Relaxed structures from a DFT study of these cases:
- a 2-atom Mo cluster on α-cristobalite SiO2(101) with 4.9 Si-CH3 per nm²
- a single Mo adatom on α-cristobalite SiO2(101) with 4.9 Si-CH3 per nm²
- a 3-atom Mo cluster on α-cristobalite SiO2(101) with 4.9 Si-CH3 per nm²
- a 4-atom Mo cluster on α-cristobalite SiO2(101) with 4.9 Si-CH3 per nm²
- a 5-atom Mo cluster on α-cristobalite SiO2(101) with 4.9 Si-CH3 per nm²
- a 6-atom Mo cluster on α-cristobalite SiO2(101) with 4.9 Si-CH3 per nm²

They can include metastable forms and reference structures, such as a clean host or a free molecule. Learned potentials proposed many of the starting structures, and made any amorphous part.

A slab (C8H32MoO56Si32, net moment 6 μB), relaxed in r2SCAN+rVV10 with the first 40 atoms held:
129
Lattice="12.8567 0 0 -2.0524 12.6918 0 0 0 27.8" pbc="T T F"
H 7.08 2.814 2
H 3.353 5.987 2
H -0.375 9.16 2
H 8.755 12.333 2
H 1.73 0.184 2.474
H 10.859 3.357 2.474
H 7.132 6.53 2.474
H 3.405 9.703 2.474
O 5.86 1.102 3.332
O 2.133 4.275 3.332
O 11.262 7.448 3.332
O 7.535 10.621 3.332
Si 6.589 2.542 3.355
Si 2.862 5.715 3.355
Si -0.866 8.888 3.355
Si 8.264 12.061 3.355
Si 2.254 0.294 3.843
O 9.266 0.518 3.774
Si 11.383 3.467 3.843
O 5.539 3.691 3.774
Si 7.656 6.64 3.843
O 1.812 6.864 3.774
Si 3.929 9.813 3.843
O 10.942 10.037 3.774
O 0 2.816 3.898
O 9.129 5.989 3.898
O 5.402 9.162 3.898
O 1.675 12.335 3.898
Si 5.232 0.017 4.345
O 2.383 1.84 4.29
Si 1.505 3.19 4.345
O 11.512 5.013 4.29
Si 10.634 6.363 4.345
O 7.785 8.186 4.29
Si 6.907 9.536 4.345
O 4.058 11.359 4.29
O 7.806 2.577 4.414
O 4.078 5.75 4.414
O 0.351 8.923 4.414
O 9.48 12.096 4.414
Si 9.103 1.719 4.845
Si 5.375 4.893 4.842
Si 1.648 8.066 4.843
Si 10.777 11.239 4.842
O 10.408 2.672 4.867
O 6.681 5.846 4.867
O 2.954 9.019 4.867
O -0.773 12.191 4.867
O 5.271 0.636 5.84
O 1.554 3.82 5.837
O 10.674 6.977 5.843
O 6.956 10.151 5.842
O 8.899 1.121 6.33
O 5.162 4.292 6.322
O 1.435 7.47 6.325
O 10.559 10.641 6.322
Si 4.739 0.368 7.339
O 0.257 2.114 7.326
Si 1.013 3.542 7.331
Si 10.144 6.714 7.344
Si 6.42 9.885 7.341
O 9.387 5.288 7.382
O 5.667 8.459 7.373
O 1.94 11.63 7.375
Si 9.544 1.274 7.803
O 3.703 1.53 7.765
O 7.275 3.761 7.825
Si 5.813 4.446 7.791
O -0.023 4.701 7.766
O 3.552 6.94 7.821
Si 2.088 7.621 7.793
O 9.115 7.886 7.763
O -0.18 10.11 7.814
Si -1.641 10.797 7.788
O 5.384 11.054 7.751
O 11.009 0.597 7.853
O 9.693 2.826 8.238
O 5.972 5.998 8.221
O 2.24 9.173 8.231
O -1.477 12.352 8.212
Si 12.512 0.995 8.333
Si 5.041 7.326 8.35
O 5.958 0.412 8.405
O 2.217 3.564 8.415
Si 8.761 4.155 8.359
O 11.359 6.749 8.414
O 7.628 9.922 8.422
Si 1.306 10.5 8.351
O 4.839 3.702 8.841
O 1.121 6.868 8.843
O 10.245 10.059 8.845
Si 5.214 12.244 8.844
O 8.574 0.517 8.853
Si 3.542 2.726 8.854
Si -0.181 5.899 8.854
Si 8.951 9.078 8.856
C 12.496 1.603 10.076
C 8.67 4.713 10.114
C 4.958 7.884 10.106
C 1.203 11.067 10.103
H 11.618 2.232 10.245
H 7.858 5.433 10.23
H 4.16 8.62 10.222
H 0.374 11.77 10.212
H 0.523 2.191 10.327
H 2.109 11.568 10.444
H 9.59 5.189 10.456
H 5.886 8.34 10.45
C 5.005 11.58 10.548
C 3.378 2.09 10.574
C -0.357 5.268 10.575
C 8.79 8.429 10.572
H 4.166 10.888 10.623
H 2.578 1.357 10.676
H 11.7 4.534 10.671
H 7.99 7.695 10.67
H 12.446 0.759 10.774
H 8.46 3.863 10.769
H 4.73 7.038 10.759
H 1.01 10.219 10.764
H 5.906 11.033 10.846
H 4.312 1.611 10.876
H 0.574 4.793 10.89
H 9.725 7.953 10.873
H 3.184 2.909 11.27
H -0.562 6.09 11.264
H 8.591 9.245 11.274
H 4.849 12.387 11.269
Mo 8.248 12.165 11.914

A slab (C8H32MoO56Si32, net moment 6 μB), relaxed in r2SCAN+rVV10 with the first 40 atoms held:
129
Lattice="12.8567 0 0 -2.0524 12.6918 0 0 0 27.8" pbc="T T F"
H 7.08 2.814 2
H 3.353 5.987 2
H -0.375 9.16 2
H 8.755 12.333 2
H 1.73 0.184 2.474
H 10.859 3.357 2.474
H 7.132 6.53 2.474
H 3.405 9.703 2.474
O 5.86 1.102 3.332
O 2.133 4.275 3.332
O 11.262 7.448 3.332
O 7.535 10.621 3.332
Si 6.589 2.542 3.355
Si 2.862 5.715 3.355
Si -0.866 8.888 3.355
Si 8.264 12.061 3.355
Si 2.254 0.294 3.843
O 9.266 0.518 3.774
Si 11.383 3.467 3.843
O 5.539 3.691 3.774
Si 7.656 6.64 3.843
O 1.812 6.864 3.774
Si 3.929 9.813 3.843
O 10.942 10.037 3.774
O 0 2.816 3.898
O 9.129 5.989 3.898
O 5.402 9.162 3.898
O 1.675 12.335 3.898
Si 5.232 0.017 4.345
O 2.383 1.84 4.29
Si 1.505 3.19 4.345
O 11.512 5.013 4.29
Si 10.634 6.363 4.345
O 7.785 8.186 4.29
Si 6.907 9.536 4.345
O 4.058 11.359 4.29
O 7.806 2.577 4.414
O 4.078 5.75 4.414
O 0.351 8.923 4.414
O 9.48 12.096 4.414
Si 9.103 1.72 4.845
Si 5.375 4.893 4.841
Si 1.648 8.066 4.843
Si 10.777 11.238 4.841
O 10.409 2.672 4.867
O 6.681 5.846 4.867
O 2.954 9.019 4.866
O -0.774 12.191 4.867
O 5.273 0.634 5.841
O 1.553 3.812 5.84
O 10.675 6.986 5.84
O 6.957 10.149 5.841
O 8.898 1.131 6.334
O 5.16 4.288 6.319
O 1.434 7.467 6.323
O 10.56 10.635 6.319
Si 4.745 0.365 7.342
O 0.268 2.104 7.343
Si 1.02 3.533 7.338
Si 10.147 6.708 7.34
Si 6.425 9.884 7.34
O 9.4 5.276 7.351
O 5.663 8.464 7.378
O 1.95 11.626 7.378
O 5.397 11.06 7.748
O 11.009 0.602 7.85
Si 9.546 1.282 7.805
O 3.71 1.527 7.77
O 7.278 3.762 7.814
Si 5.815 4.446 7.785
O -0.019 4.69 7.771
O 3.553 6.933 7.815
Si 2.089 7.614 7.791
O 9.109 7.865 7.781
O -0.17 10.105 7.804
Si -1.635 10.785 7.783
O 5.976 5.999 8.209
O 2.245 9.165 8.23
O -1.478 12.338 8.211
Si 12.514 0.981 8.341
O 9.688 2.83 8.257
Si 8.761 4.167 8.347
Si 5.04 7.322 8.347
Si 1.313 10.493 8.349
O 5.965 0.409 8.407
O 2.226 3.56 8.419
O 11.362 6.739 8.41
O 7.637 9.919 8.414
O 4.846 3.703 8.839
O 1.123 6.86 8.841
O 10.258 10.038 8.838
Si 5.219 12.241 8.847
O 8.577 0.523 8.859
Si 3.551 2.724 8.859
Si -0.18 5.891 8.856
Si 8.954 9.071 8.861
C 12.483 1.565 10.089
C 8.658 4.783 10.081
C 4.954 7.863 10.109
C 1.207 11.054 10.103
H 11.693 2.31 10.214
H 7.874 5.54 10.15
H 4.124 8.559 10.242
H 0.397 11.779 10.207
H 0.564 2.026 10.401
H 9.589 5.229 10.433
H 5.865 8.36 10.445
H 2.124 11.526 10.456
C 5.015 11.565 10.548
C 3.405 2.09 10.581
C -0.358 5.265 10.578
C 8.784 8.462 10.589
H 4.225 10.815 10.589
H 2.621 1.342 10.691
H 11.685 4.547 10.683
H 7.967 7.752 10.708
H 12.271 0.733 10.767
H 8.394 3.968 10.763
H 4.775 7.002 10.757
H 0.984 10.207 10.755
H 4.351 1.631 10.877
H 0.565 4.773 10.89
H 9.707 7.966 10.897
H 5.943 11.091 10.879
H 3.201 2.907 11.276
H -0.544 6.092 11.268
H 8.612 9.299 11.27
H 4.769 12.356 11.263
Mo 9.308 1.41 11.785

A slab (C8H32MoO56Si32, net moment 6 μB), relaxed in r2SCAN+rVV10 with the first 40 atoms held:
129
Lattice="12.8567 0 0 -2.0524 12.6918 0 0 0 27.8" pbc="T T F"
H 7.08 2.814 2
H 3.353 5.987 2
H -0.375 9.16 2
H 8.755 12.333 2
H 1.73 0.184 2.474
H 10.859 3.357 2.474
H 7.132 6.53 2.474
H 3.405 9.703 2.474
O 5.86 1.102 3.332
O 2.133 4.275 3.332
O 11.262 7.448 3.332
O 7.535 10.621 3.332
Si 6.589 2.542 3.355
Si 2.862 5.715 3.355
Si -0.866 8.888 3.355
Si 8.264 12.061 3.355
Si 2.254 0.294 3.843
O 9.266 0.518 3.774
Si 11.383 3.467 3.843
O 5.539 3.691 3.774
Si 7.656 6.64 3.843
O 1.812 6.864 3.774
Si 3.929 9.813 3.843
O 10.942 10.037 3.774
O 0 2.816 3.898
O 9.129 5.989 3.898
O 5.402 9.162 3.898
O 1.675 12.335 3.898
Si 5.232 0.017 4.345
O 2.383 1.84 4.29
Si 1.505 3.19 4.345
O 11.512 5.013 4.29
Si 10.634 6.363 4.345
O 7.785 8.186 4.29
Si 6.907 9.536 4.345
O 4.058 11.359 4.29
O 7.806 2.577 4.414
O 4.078 5.75 4.414
O 0.351 8.923 4.414
O 9.48 12.096 4.414
Si 9.103 1.72 4.842
Si 5.376 4.893 4.84
Si 1.649 8.066 4.845
Si 10.777 11.239 4.84
O 10.408 2.673 4.865
O 6.68 5.846 4.865
O 2.954 9.018 4.866
O -0.774 12.192 4.865
O 5.27 0.64 5.84
O 1.556 3.802 5.841
O 10.674 6.98 5.841
O 6.952 10.154 5.841
O 8.891 1.125 6.324
O 5.161 4.29 6.317
O 1.446 7.481 6.336
O 10.56 10.635 6.316
Si 4.735 0.361 7.337
Si 1.012 3.537 7.335
Si 10.134 6.712 7.337
O 5.653 8.454 7.342
Si 6.411 9.879 7.336
O 1.936 11.621 7.341
O 0.239 2.122 7.365
O 9.385 5.283 7.365
O -0.01 4.721 7.734
O 10.996 0.59 7.834
Si 9.534 1.274 7.796
O 3.699 1.519 7.776
O 7.273 3.761 7.824
Si 5.81 4.442 7.786
Si 2.082 7.633 7.811
O 9.106 7.879 7.761
O -0.187 10.112 7.82
Si -1.649 10.796 7.784
O 5.379 11.043 7.764
O 3.543 6.953 7.869
O 9.69 2.826 8.231
O 5.965 5.996 8.21
O -1.489 12.351 8.202
Si 12.488 0.983 8.347
Si 5.052 7.332 8.347
O 2.22 9.18 8.266
Si 1.296 10.52 8.346
O 5.945 0.388 8.411
O 2.216 3.562 8.417
Si 8.76 4.155 8.35
O 11.35 6.748 8.408
O 7.615 9.901 8.421
O 8.559 0.524 8.84
O 4.835 3.698 8.833
Si -0.198 5.891 8.842
O 10.233 10.057 8.835
Si 3.539 2.722 8.859
O 1.103 6.874 8.86
Si 8.944 9.071 8.856
Si 5.212 12.238 8.855
C 12.429 1.533 10.107
C 8.679 4.736 10.1
C 5.041 7.918 10.095
C 1.192 11.158 10.072
H 0.422 11.931 10.118
H 7.821 5.4 10.226
H 4.23 8.64 10.238
H 11.558 2.171 10.269
H 0.458 2.098 10.401
H 9.571 5.285 10.404
H 5.971 8.41 10.383
H 2.127 11.592 10.428
C -0.405 5.202 10.536
C 3.378 2.115 10.588
H 11.664 4.448 10.562
C 8.806 8.431 10.576
C 5.036 11.603 10.573
H 2.555 1.414 10.718
H 8.032 7.673 10.684
H 4.219 10.888 10.674
H 12.339 0.67 10.772
H 8.551 3.892 10.78
H 4.871 7.084 10.781
H 0.903 10.359 10.764
H 4.299 1.611 10.889
H 0.522 4.728 10.87
H 9.758 7.984 10.871
H 5.957 11.104 10.881
H 3.222 2.954 11.27
H -0.659 5.983 11.258
H 8.591 9.242 11.275
H 4.854 12.425 11.269
Mo 1.805 7.77 11.671

A slab (C8H32MoO56Si32, net moment 2 μB), relaxed in r2SCAN+rVV10 with the first 40 atoms held:
129
Lattice="12.8567 0 0 -2.0524 12.6918 0 0 0 27.8" pbc="T T F"
H 7.08 2.814 2
H 3.353 5.987 2
H -0.375 9.16 2
H 8.755 12.333 2
H 1.73 0.184 2.474
H 10.859 3.357 2.474
H 7.132 6.53 2.474
H 3.405 9.703 2.474
O 5.86 1.102 3.332
O 2.133 4.275 3.332
O 11.262 7.448 3.332
O 7.535 10.621 3.332
Si 6.589 2.542 3.355
Si 2.862 5.715 3.355
Si -0.866 8.888 3.355
Si 8.264 12.061 3.355
Si 2.254 0.294 3.843
O 9.266 0.518 3.774
Si 11.383 3.467 3.843
O 5.539 3.691 3.774
Si 7.656 6.64 3.843
O 1.812 6.864 3.774
Si 3.929 9.813 3.843
O 10.942 10.037 3.774
O 0 2.816 3.898
O 9.129 5.989 3.898
O 5.402 9.162 3.898
O 1.675 12.335 3.898
Si 5.232 0.017 4.345
O 2.383 1.84 4.29
Si 1.505 3.19 4.345
O 11.512 5.013 4.29
Si 10.634 6.363 4.345
O 7.785 8.186 4.29
Si 6.907 9.536 4.345
O 4.058 11.359 4.29
O 7.806 2.577 4.414
O 4.078 5.75 4.414
O 0.351 8.923 4.414
O 9.48 12.096 4.414
Si 9.105 1.72 4.847
Si 5.377 4.898 4.829
Si 1.648 8.067 4.844
Si 10.778 11.238 4.841
O 10.408 2.674 4.864
O 6.681 5.849 4.866
O 2.954 9.018 4.864
O -0.773 12.191 4.864
O 1.53 3.808 5.841
O 10.661 6.985 5.839
O 6.946 10.128 5.844
O 5.301 0.604 5.86
O 8.905 1.141 6.34
O 5.169 4.285 6.3
O 1.428 7.485 6.328
O 10.567 10.634 6.318
Si 4.704 0.412 7.347
Si 0.95 3.572 7.328
Si 10.104 6.768 7.338
Si 6.381 9.944 7.34
O 0.167 2.163 7.364
O 9.315 5.357 7.384
O 1.947 11.664 7.447
O 5.586 8.546 7.474
O 3.65 1.598 7.634
O 5.383 11.191 7.63
O -0.057 4.768 7.723
O 9.091 7.964 7.73
Si 9.517 1.33 7.825
Si 5.801 4.475 7.764
O 3.515 6.956 7.844
Si 2.056 7.647 7.806
O -0.188 10.15 7.847
Si -1.652 10.828 7.788
O 10.96 0.62 7.931
O 7.255 3.78 7.877
O 9.687 2.89 8.219
O 5.936 6.027 8.178
O 2.222 9.197 8.243
O -1.498 12.391 8.165
Si 12.478 1.013 8.373
O 2.151 3.586 8.421
Si 8.749 4.21 8.378
O 11.308 6.785 8.419
Si 4.995 7.344 8.393
O 7.592 9.997 8.413
Si 1.294 10.523 8.405
O 5.908 0.503 8.492
Si 3.455 2.715 8.822
O 4.815 3.67 8.771
Si -0.227 5.934 8.847
O 1.068 6.912 8.845
Si 8.914 9.141 8.842
O 10.214 10.114 8.843
Si 5.202 12.27 8.827
O 8.485 0.64 8.87
C 12.534 1.538 10.136
C 8.681 4.761 10.135
C 4.92 7.755 10.187
C 1.194 11.071 10.159
H 11.818 2.339 10.325
H 7.795 5.377 10.3
H 0.435 11.852 10.253
H 0.668 1.894 10.426
H 9.554 5.349 10.422
H 4.052 8.382 10.398
H 4.267 10.662 10.407
C 5.077 11.392 10.431
C 3.728 2.021 10.46
Mo 5.621 2.154 10.46
C -0.395 5.262 10.549
H 5.805 8.28 10.546
C 8.735 8.474 10.546
H 2.13 11.485 10.538
H 11.631 4.563 10.641
H 7.953 7.718 10.616
H 6.013 10.849 10.587
H 12.275 0.697 10.783
H 8.612 3.908 10.815
H 0.52 4.739 10.833
H 4.812 6.833 10.764
H 0.901 10.238 10.801
H 9.674 8.014 10.861
H 3.098 1.458 11.144
H -0.552 6.071 11.265
H 8.503 9.273 11.254
H 4.914 12.065 11.271
H 5.762 3.466 11.544
H 6.149 1.185 11.773

A slab (C8H32MoO56Si32, net moment 6 μB), relaxed in PBEsol with the first 40 atoms held:
129
Lattice="12.8567 0 0 -2.0524 12.6918 0 0 0 27.8" pbc="T T F"
H 7.08 2.814 2
H 3.353 5.987 2
H -0.375 9.16 2
H 8.755 12.333 2
H 1.73 0.184 2.474
H 10.859 3.357 2.474
H 7.132 6.53 2.474
H 3.405 9.703 2.474
O 5.86 1.102 3.332
O 2.133 4.275 3.332
O 11.262 7.448 3.332
O 7.535 10.621 3.332
Si 6.589 2.542 3.355
Si 2.862 5.715 3.355
Si -0.866 8.888 3.355
Si 8.264 12.061 3.355
Si 2.254 0.294 3.843
O 9.266 0.518 3.774
Si 11.383 3.467 3.843
O 5.539 3.691 3.774
Si 7.656 6.64 3.843
O 1.812 6.864 3.774
Si 3.929 9.813 3.843
O 10.942 10.037 3.774
O 0 2.816 3.898
O 9.129 5.989 3.898
O 5.402 9.162 3.898
O 1.675 12.335 3.898
Si 5.232 0.017 4.345
O 2.383 1.84 4.29
Si 1.505 3.19 4.345
O 11.512 5.013 4.29
Si 10.634 6.363 4.345
O 7.785 8.186 4.29
Si 6.907 9.536 4.345
O 4.058 11.359 4.29
O 7.806 2.577 4.414
O 4.078 5.75 4.414
O 0.351 8.923 4.414
O 9.48 12.096 4.414
Si 9.106 1.719 4.855
O 10.415 2.674 4.882
Si 5.378 4.892 4.853
O 6.687 5.847 4.882
Si 1.651 8.065 4.856
O 2.961 9.019 4.883
Si 10.78 11.238 4.853
O -0.768 12.194 4.882
O 5.274 0.634 5.851
O 1.553 3.794 5.854
O 10.673 6.971 5.854
O 6.949 10.145 5.854
O 8.89 1.129 6.346
O 5.16 4.297 6.342
O 10.565 10.645 6.343
O 1.442 7.481 6.356
Si 4.746 0.364 7.36
O 0.253 2.121 7.423
Si 1.026 3.54 7.365
O 9.399 5.28 7.418
Si 10.148 6.712 7.366
O 5.665 8.45 7.4
Si 6.422 9.88 7.364
O 1.939 11.623 7.382
Si 9.543 1.275 7.824
O 3.705 1.528 7.795
O 7.285 3.751 7.842
Si 5.821 4.443 7.816
O 0 4.729 7.765
Si 2.095 7.637 7.832
O 9.111 7.882 7.79
Si -1.638 10.8 7.819
O 5.381 11.047 7.787
O 11.007 0.58 7.852
O 3.554 6.938 7.88
O -0.175 10.103 7.854
O 9.71 2.825 8.283
O 5.985 5.995 8.266
O 2.25 9.186 8.295
O -1.469 12.353 8.265
O 5.958 0.404 8.443
Si 12.489 0.982 8.407
O 2.239 3.588 8.446
Si 8.765 4.152 8.406
O 11.369 6.767 8.44
Si 5.052 7.327 8.404
O 7.632 9.925 8.449
Si 1.306 10.52 8.396
O 8.577 0.523 8.884
Si 3.552 2.724 8.896
O 4.86 3.694 8.882
Si -0.182 5.897 8.884
O 1.125 6.886 8.908
Si 8.953 9.073 8.895
O 10.251 10.056 8.883
Si 5.222 12.237 8.892
C 1.215 11.121 10.139
C 12.395 1.513 10.173
C 8.659 4.704 10.165
C 4.998 7.879 10.165
H 0.431 11.89 10.226
H 11.576 2.236 10.3
H 7.843 5.435 10.273
H 4.211 8.644 10.294
H 0.467 1.986 10.522
H 9.587 5.177 10.517
H 5.949 8.314 10.508
H 2.164 11.552 10.49
C 3.374 2.116 10.628
C -0.374 5.226 10.591
C 8.793 8.447 10.623
C 5.045 11.61 10.618
H 2.536 1.416 10.747
H 11.656 4.502 10.658
H 7.998 7.695 10.729
H 4.211 10.901 10.729
H 12.184 0.644 10.815
H 8.435 3.847 10.818
H 4.749 7.028 10.821
H 0.95 10.284 10.818
H 4.296 1.598 10.936
H 0.551 4.714 10.9
H 9.743 7.983 10.932
H 5.97 11.095 10.921
H 3.219 2.965 11.313
H -0.565 6.039 11.315
H 8.584 9.277 11.315
H 4.882 12.447 11.314
Mo 1.743 7.83 11.637

A slab (C8H32MoO56Si32, net moment 6 μB), relaxed in rev-vdW-DF2 with the first 40 atoms held:
129
Lattice="12.8567 0 0 -2.0524 12.6918 0 0 0 27.8" pbc="T T F"
H 7.08 2.814 2
H 3.353 5.987 2
H -0.375 9.16 2
H 8.755 12.333 2
H 1.73 0.184 2.474
H 10.859 3.357 2.474
H 7.132 6.53 2.474
H 3.405 9.703 2.474
O 5.86 1.102 3.332
O 2.133 4.275 3.332
O 11.262 7.448 3.332
O 7.535 10.621 3.332
Si 6.589 2.542 3.355
Si 2.862 5.715 3.355
Si -0.866 8.888 3.355
Si 8.264 12.061 3.355
Si 2.254 0.294 3.843
O 9.266 0.518 3.774
Si 11.383 3.467 3.843
O 5.539 3.691 3.774
Si 7.656 6.64 3.843
O 1.812 6.864 3.774
Si 3.929 9.813 3.843
O 10.942 10.037 3.774
O 0 2.816 3.898
O 9.129 5.989 3.898
O 5.402 9.162 3.898
O 1.675 12.335 3.898
Si 5.232 0.017 4.345
O 2.383 1.84 4.29
Si 1.505 3.19 4.345
O 11.512 5.013 4.29
Si 10.634 6.363 4.345
O 7.785 8.186 4.29
Si 6.907 9.536 4.345
O 4.058 11.359 4.29
O 7.806 2.577 4.414
O 4.078 5.75 4.414
O 0.351 8.923 4.414
O 9.48 12.096 4.414
Si 9.104 1.716 4.861
O 10.416 2.673 4.891
Si 5.376 4.889 4.859
O 6.688 5.846 4.891
Si 1.649 8.062 4.864
O 2.961 9.019 4.891
Si 10.778 11.235 4.858
O -0.766 12.192 4.891
O 5.272 0.646 5.852
O 1.559 3.805 5.854
O 10.674 6.984 5.853
O 6.954 10.159 5.854
O 8.877 1.107 6.346
O 5.147 4.274 6.341
O 10.549 10.62 6.34
O 1.433 7.463 6.36
Si 4.732 0.367 7.358
O 0.242 2.113 7.396
Si 1.01 3.541 7.358
O 9.385 5.275 7.395
Si 10.131 6.715 7.36
O 5.653 8.446 7.37
Si 6.408 9.884 7.359
O 1.937 11.614 7.368
O 11.007 0.546 7.841
Si 9.545 1.254 7.821
O 3.678 1.525 7.797
O 7.283 3.716 7.832
Si 5.821 4.424 7.812
O -0.033 4.723 7.752
Si 2.091 7.612 7.839
O 9.084 7.881 7.783
O -0.174 10.068 7.833
Si -1.637 10.777 7.811
O 5.357 11.048 7.782
O 3.553 6.905 7.879
O 6.007 5.984 8.24
O -1.449 12.338 8.235
O 9.729 2.813 8.261
O 2.26 9.167 8.295
Si 12.496 0.961 8.383
Si 8.767 4.134 8.386
Si 5.06 7.312 8.382
Si 1.308 10.5 8.381
O 5.939 0.411 8.454
O 2.211 3.587 8.461
O 11.344 6.768 8.451
O 7.607 9.923 8.465
O 8.571 0.519 8.892
Si 3.534 2.725 8.903
O 4.849 3.695 8.886
Si -0.205 5.887 8.885
O 1.113 6.867 8.915
Si 8.938 9.071 8.9
O 10.244 10.052 8.886
Si 5.206 12.238 8.897
C 5.02 7.87 10.149
C 1.181 11.115 10.124
C 12.403 1.481 10.16
C 8.653 4.682 10.154
H 0.411 11.898 10.183
H 11.551 2.159 10.31
H 7.802 5.367 10.276
H 4.224 8.618 10.29
H 0.456 1.996 10.5
H 9.557 5.201 10.5
H 5.966 8.317 10.478
H 2.122 11.528 10.509
C 3.373 2.114 10.642
H 11.65 4.428 10.618
C -0.411 5.184 10.585
C 8.801 8.426 10.629
C 5.033 11.599 10.625
H 8.031 7.651 10.735
H 4.211 10.878 10.728
H 12.248 0.596 10.798
H 2.554 1.396 10.77
H 8.484 3.81 10.806
H 4.794 7.014 10.807
H 0.875 10.288 10.791
H 4.309 1.619 10.944
H 0.526 4.707 10.912
H 9.766 7.991 10.928
H 5.964 11.098 10.929
H 3.202 2.961 11.325
H -0.657 5.976 11.311
H 8.571 9.244 11.328
H 4.853 12.43 11.323
Mo 1.773 7.784 11.861

A slab (C8H32Mo2O56Si32), relaxed in r2SCAN+rVV10 with the first 40 atoms held:
130
Lattice="12.8567 0 0 -2.0524 12.6918 0 0 0 27.8" pbc="T T F"
H 7.08 2.814 2
H 3.353 5.987 2
H -0.375 9.16 2
H 8.755 12.333 2
H 1.73 0.184 2.474
H 10.859 3.357 2.474
H 7.132 6.53 2.474
H 3.405 9.703 2.474
O 5.86 1.102 3.332
O 2.133 4.275 3.332
O 11.262 7.448 3.332
O 7.535 10.621 3.332
Si 6.589 2.542 3.355
Si 2.862 5.715 3.355
Si -0.866 8.888 3.355
Si 8.264 12.061 3.355
Si 2.254 0.294 3.843
O 9.266 0.518 3.774
Si 11.383 3.467 3.843
O 5.539 3.691 3.774
Si 7.656 6.64 3.843
O 1.812 6.864 3.774
Si 3.929 9.813 3.843
O 10.942 10.037 3.774
O 0 2.816 3.898
O 9.129 5.989 3.898
O 5.402 9.162 3.898
O 1.675 12.335 3.898
Si 5.232 0.017 4.345
O 2.383 1.84 4.29
Si 1.505 3.19 4.345
O 11.512 5.013 4.29
Si 10.634 6.363 4.345
O 7.785 8.186 4.29
Si 6.907 9.536 4.345
O 4.058 11.359 4.29
O 7.806 2.577 4.414
O 4.078 5.75 4.414
O 0.351 8.923 4.414
O 9.48 12.096 4.414
Si 9.103 1.72 4.843
Si 5.376 4.893 4.839
Si 1.648 8.066 4.846
Si 10.777 11.24 4.84
O 10.408 2.673 4.863
O 6.68 5.846 4.864
O 2.954 9.016 4.865
O -0.775 12.192 4.863
O 5.268 0.643 5.837
O 1.57 3.793 5.84
O 10.668 6.984 5.837
O 6.958 10.164 5.836
O 8.891 1.133 6.326
O 5.156 4.293 6.316
O 1.446 7.484 6.345
O 10.564 10.634 6.314
Si 4.738 0.38 7.339
Si 1.033 3.567 7.341
Si 10.151 6.741 7.344
O 5.652 8.473 7.327
Si 6.416 9.897 7.331
O 0.235 2.171 7.424
O 9.42 5.307 7.419
O 1.931 11.645 7.358
O 0.036 4.787 7.691
O 11.002 0.61 7.825
Si 9.537 1.285 7.797
O 3.712 1.547 7.778
O 7.287 3.786 7.796
Si 5.82 4.455 7.776
Si 2.09 7.659 7.811
O 9.123 7.905 7.767
O -0.186 10.128 7.827
Si -1.646 10.816 7.78
O 5.383 11.059 7.759
O 3.549 6.977 7.889
O 9.691 2.836 8.24
O 5.973 6.012 8.191
O -1.477 12.375 8.174
Si 5.07 7.351 8.339
O 2.219 9.202 8.267
O 5.955 0.408 8.406
Si 12.488 0.993 8.361
O 2.24 3.603 8.418
Si 8.763 4.165 8.365
O 11.392 6.81 8.386
O 7.612 9.911 8.422
Si 1.292 10.543 8.363
O 8.569 0.531 8.843
O 4.859 3.717 8.839
Si -0.19 5.915 8.829
O 10.229 10.098 8.838
Si 3.556 2.749 8.863
O 1.136 6.893 8.904
Si 8.952 9.098 8.86
Si 5.216 12.252 8.853
C 12.41 1.465 10.142
C 8.626 4.71 10.122
C 5.099 7.941 10.086
C 1.192 11.16 10.092
H 7.795 5.411 10.22
H 0.381 11.888 10.17
H 11.554 2.116 10.325
H 6.03 8.453 10.338
H 4.287 8.654 10.266
H 11.614 4.374 10.374
H 2.11 11.64 10.43
H 0.447 1.987 10.485
C -0.465 5.135 10.47
H 9.524 5.203 10.494
C 3.385 2.142 10.59
C 8.825 8.454 10.579
C 5.032 11.613 10.568
H 2.573 1.426 10.708
H 8.08 7.666 10.685
H 4.209 10.905 10.668
H 12.282 0.569 10.755
H 8.416 3.853 10.767
H 0.438 4.633 10.831
H 4.981 7.111 10.79
H 0.975 10.33 10.773
H 4.31 1.653 10.902
H 9.793 8.043 10.877
H 5.949 11.107 10.877
H -0.768 5.857 11.23
H 3.205 2.98 11.269
Mo 2.144 7.127 11.269
H 8.578 9.256 11.278
H 4.856 12.436 11.265
Mo 1.395 8.113 12.852
